Relaxed surfaces of Zr3Ir5Be2 (P4/mbm)

Miller indices refer to the conventional cell with roughly a = 9.5 Å, c = 3.4 Å. A slab's termination, or an adsorbate's site, needn't be the most stable one. Unless it was free, the lattice is the bulk crystal's, which may come from another functional.

A (001) slab (12 Be, 30 Ir and 18 Zr atoms), relaxed in RPBE with the first 30 atoms held:
60
Lattice="9.4967 0 0 0 9.4967 0 0 0 23.5328" pbc="T T F"
Zr 0 0 6.139
Be 5.881 1.133 6.13
Be 1.133 3.615 6.13
Zr 4.748 4.748 6.139
Be 8.364 5.881 6.13
Be 3.615 8.364 6.13
Zr 3.091 1.657 6.431
Zr 7.84 3.091 6.431
Zr 1.657 6.405 6.431
Zr 6.405 7.84 6.431
Ir 7.467 0.675 7.772
Ir 0.675 2.03 7.772
Ir 5.424 2.718 7.772
Ir 2.718 4.073 7.772
Ir 6.779 5.424 7.772
Ir 4.073 6.779 7.772
Ir 8.821 7.467 7.772
Ir 2.03 8.821 7.772
Ir 4.748 0 7.851
Ir 0 4.748 7.851
Zr 0 0 9.663
Be 5.885 1.137 9.663
Zr 3.085 1.663 9.663
Zr 7.834 3.085 9.663
Be 1.137 3.612 9.663
Zr 4.748 4.748 9.663
Be 8.36 5.885 9.663
Zr 1.663 6.411 9.663
Zr 6.411 7.834 9.663
Be 3.612 8.36 9.663
Ir 4.748 0 11.264
Ir 7.441 0.685 11.271
Ir 0.685 2.056 11.271
Ir 5.433 2.692 11.271
Ir 2.692 4.064 11.271
Ir 0 4.748 11.264
Ir 6.804 5.433 11.271
Ir 4.064 6.804 11.271
Ir 8.812 7.441 11.271
Ir 2.056 8.812 11.271
Be 5.87 1.122 13.002
Be 1.122 3.626 13.002
Be 8.375 5.87 13.002
Be 3.626 8.375 13.002
Zr 0 0 13.069
Zr 4.748 4.748 13.069
Zr 3.073 1.676 13.227
Zr 7.821 3.073 13.227
Zr 1.676 6.424 13.227
Zr 6.424 7.821 13.227
Ir 4.748 0 14.617
Ir 7.426 0.682 14.589
Ir 0.682 2.071 14.589
Ir 5.43 2.678 14.589
Ir 2.678 4.067 14.589
Ir 0 4.748 14.617
Ir 6.819 5.43 14.589
Ir 4.067 6.819 14.589
Ir 8.815 7.426 14.589
Ir 2.071 8.815 14.589

A (001) slab (12 Be, 30 Ir and 18 Zr atoms), relaxed in RPBE with the first 30 atoms held:
60
Lattice="9.4967 0 0 0 9.4967 0 0 0 23.5328" pbc="T T F"
Ir 4.748 0 6.348
Ir 0 4.748 6.348
Ir 7.43 0.681 6.381
Ir 0.681 2.067 6.381
Ir 5.429 2.681 6.381
Ir 2.681 4.068 6.381
Ir 6.816 5.429 6.381
Ir 4.068 6.816 6.381
Ir 8.816 7.43 6.381
Ir 2.067 8.816 6.381
Zr 3.074 1.675 7.762
Zr 7.822 3.074 7.762
Zr 1.675 6.423 7.762
Zr 6.423 7.822 7.762
Zr 0 0 7.913
Zr 4.748 4.748 7.913
Be 5.871 1.122 7.956
Be 1.122 3.626 7.956
Be 8.374 5.871 7.956
Be 3.626 8.374 7.956
Ir 4.748 0 9.663
Ir 7.435 0.684 9.663
Ir 0.684 2.062 9.663
Ir 5.432 2.687 9.663
Ir 2.687 4.065 9.663
Ir 0 4.748 9.663
Ir 6.81 5.432 9.663
Ir 4.065 6.81 9.663
Ir 8.813 7.435 9.663
Ir 2.062 8.813 9.663
Zr 3.089 1.659 11.161
Zr 7.837 3.089 11.161
Zr 1.659 6.408 11.161
Zr 6.408 7.837 11.161
Zr 0 0 11.342
Zr 4.748 4.748 11.342
Be 5.901 1.153 11.372
Be 1.153 3.596 11.372
Be 8.344 5.901 11.372
Be 3.596 8.344 11.372
Ir 4.748 0 13.101
Ir 0 4.748 13.101
Ir 7.467 0.674 13.198
Ir 0.674 2.029 13.198
Ir 5.422 2.719 13.198
Ir 2.719 4.075 13.198
Ir 6.778 5.422 13.198
Ir 4.075 6.778 13.198
Ir 8.823 7.467 13.198
Ir 2.029 8.823 13.198
Zr 3.095 1.653 14.497
Zr 7.843 3.095 14.497
Zr 1.653 6.402 14.497
Zr 6.402 7.843 14.497
Zr 0 0 14.831
Be 5.878 1.13 14.835
Be 1.13 3.619 14.835
Zr 4.748 4.748 14.831
Be 8.367 5.878 14.835
Be 3.619 8.367 14.835

A (001) slab with H added as an adsorbate (12 Be, 1 H, 30 Ir and 18 Zr atoms), relaxed in RPBE with the first 30 atoms held:
61
Lattice="9.4967 0 0 0 9.4967 0 0 0 23.5328" pbc="T T F"
Ir 4.748 0 6.348
Ir 0 4.748 6.348
Ir 7.43 0.681 6.381
Ir 0.681 2.067 6.381
Ir 5.429 2.681 6.381
Ir 2.681 4.068 6.381
Ir 6.816 5.429 6.381
Ir 4.068 6.816 6.381
Ir 8.816 7.43 6.381
Ir 2.067 8.816 6.381
Zr 3.074 1.675 7.762
Zr 7.822 3.074 7.762
Zr 1.675 6.423 7.762
Zr 6.423 7.822 7.762
Zr 0 0 7.913
Zr 4.748 4.748 7.913
Be 5.871 1.122 7.956
Be 1.122 3.626 7.956
Be 8.374 5.871 7.956
Be 3.626 8.374 7.956
Ir 4.748 0 9.663
Ir 7.435 0.684 9.663
Ir 0.684 2.062 9.663
Ir 5.432 2.687 9.663
Ir 2.687 4.065 9.663
Ir 0 4.748 9.663
Ir 6.81 5.432 9.663
Ir 4.065 6.81 9.663
Ir 8.813 7.435 9.663
Ir 2.062 8.813 9.663
Zr 3.091 1.667 11.16
Zr 7.84 3.092 11.167
Zr 1.658 6.405 11.175
Zr 6.407 7.834 11.154
Zr 9.488 0.024 11.344
Zr 4.741 4.747 11.341
Be 5.921 1.151 11.376
Be 1.149 3.586 11.384
Be 8.345 5.878 11.359
Be 3.61 8.332 11.357
Ir 4.749 0.003 13.079
Ir 0.003 4.749 13.11
Ir 8.815 7.457 13.136
Ir 2.037 8.827 13.138
Ir 7.474 0.664 13.215
Ir 0.682 2.027 13.224
Ir 5.439 2.721 13.198
Ir 2.723 4.073 13.202
Ir 6.774 5.415 13.182
Ir 4.057 6.779 13.192
Zr 3.089 1.664 14.482
Zr 7.863 3.07 14.495
Zr 6.396 7.851 14.468
Zr 1.601 6.496 14.607
Be 5.87 1.124 14.82
Be 1.148 3.642 14.824
Zr 4.742 4.764 14.818
Be 8.334 5.878 14.79
Be 3.627 8.387 14.783
Zr 0.085 9.324 14.884
H 0.873 7.778 16.034

A (001) slab with H added as an adsorbate (12 Be, 1 H, 30 Ir and 18 Zr atoms), relaxed in RPBE with the first 30 atoms held:
61
Lattice="9.4967 0 0 0 9.4967 0 0 0 23.5328" pbc="T T F"
Zr 0 0 6.139
Be 5.881 1.133 6.13
Be 1.133 3.615 6.13
Zr 4.748 4.748 6.139
Be 8.364 5.881 6.13
Be 3.615 8.364 6.13
Zr 3.091 1.657 6.431
Zr 7.84 3.091 6.431
Zr 1.657 6.405 6.431
Zr 6.405 7.84 6.431
Ir 7.467 0.675 7.772
Ir 0.675 2.03 7.772
Ir 5.424 2.718 7.772
Ir 2.718 4.073 7.772
Ir 6.779 5.424 7.772
Ir 4.073 6.779 7.772
Ir 8.821 7.467 7.772
Ir 2.03 8.821 7.772
Ir 4.748 0 7.851
Ir 0 4.748 7.851
Zr 0 0 9.663
Be 5.885 1.137 9.663
Zr 3.085 1.663 9.663
Zr 7.834 3.085 9.663
Be 1.137 3.612 9.663
Zr 4.748 4.748 9.663
Be 8.36 5.885 9.663
Zr 1.663 6.411 9.663
Zr 6.411 7.834 9.663
Be 3.612 8.36 9.663
Ir 4.747 0.001 11.261
Ir 7.445 0.68 11.286
Ir 0.682 2.05 11.286
Ir 5.433 2.692 11.27
Ir 2.693 4.06 11.268
Ir 0.003 4.752 11.262
Ir 6.805 5.43 11.268
Ir 4.062 6.805 11.27
Ir 8.815 7.445 11.273
Ir 2.049 8.814 11.273
Be 5.859 1.124 12.995
Be 1.128 3.638 12.997
Be 8.377 5.869 12.99
Be 3.622 8.373 12.993
Zr 4.751 4.75 13.059
Zr 0.01 9.479 13.114
Zr 3.065 1.687 13.224
Zr 7.823 3.067 13.212
Zr 1.684 6.422 13.241
Zr 6.422 7.83 13.219
Ir 4.713 0.01 14.613
Ir 7.395 0.673 14.58
Ir 0.694 2.098 14.589
Ir 5.428 2.68 14.58
Ir 2.678 4.106 14.595
Ir 9.488 4.742 14.613
Ir 6.82 5.475 14.59
Ir 4.083 6.819 14.594
Ir 8.788 7.381 14.673
Ir 2.109 8.8 14.675
H 0.422 8.621 15.321

A (001) slab with H added as an adsorbate (12 Be, 1 H, 30 Ir and 18 Zr atoms), relaxed in RPBE with the first 30 atoms held:
61
Lattice="9.4967 0 0 0 9.4967 0 0 0 23.5328" pbc="T T F"
Zr 0 0 6.139
Be 5.881 1.133 6.13
Be 1.133 3.615 6.13
Zr 4.748 4.748 6.139
Be 8.364 5.881 6.13
Be 3.615 8.364 6.13
Zr 3.091 1.657 6.431
Zr 7.84 3.091 6.431
Zr 1.657 6.405 6.431
Zr 6.405 7.84 6.431
Ir 7.467 0.675 7.772
Ir 0.675 2.03 7.772
Ir 5.424 2.718 7.772
Ir 2.718 4.073 7.772
Ir 6.779 5.424 7.772
Ir 4.073 6.779 7.772
Ir 8.821 7.467 7.772
Ir 2.03 8.821 7.772
Ir 4.748 0 7.851
Ir 0 4.748 7.851
Zr 0 0 9.663
Be 5.885 1.137 9.663
Zr 3.085 1.663 9.663
Zr 7.834 3.085 9.663
Be 1.137 3.612 9.663
Zr 4.748 4.748 9.663
Be 8.36 5.885 9.663
Zr 1.663 6.411 9.663
Zr 6.411 7.834 9.663
Be 3.612 8.36 9.663
Ir 4.748 0 11.268
Ir 7.441 0.685 11.266
Ir 0.685 2.055 11.266
Ir 5.432 2.691 11.279
Ir 2.691 4.065 11.279
Ir 0 4.748 11.268
Ir 6.805 5.432 11.279
Ir 4.065 6.805 11.279
Ir 8.812 7.441 11.266
Ir 2.055 8.812 11.266
Zr 0 0 13.049
Be 5.889 1.108 13.009
Be 1.108 3.608 13.009
Be 8.388 5.889 13.009
Be 3.608 8.388 13.009
Zr 4.748 4.748 13.075
Zr 3.066 1.675 13.24
Zr 7.822 3.066 13.24
Zr 1.675 6.431 13.24
Zr 6.431 7.822 13.24
Ir 4.748 0 14.621
Ir 7.436 0.664 14.645
Ir 0.664 2.061 14.645
Ir 5.444 2.664 14.591
Ir 2.664 4.053 14.591
Ir 0 4.748 14.621
Ir 6.832 5.444 14.591
Ir 4.053 6.832 14.591
Ir 8.833 7.436 14.645
Ir 2.061 8.833 14.645
H 0 0 15.17
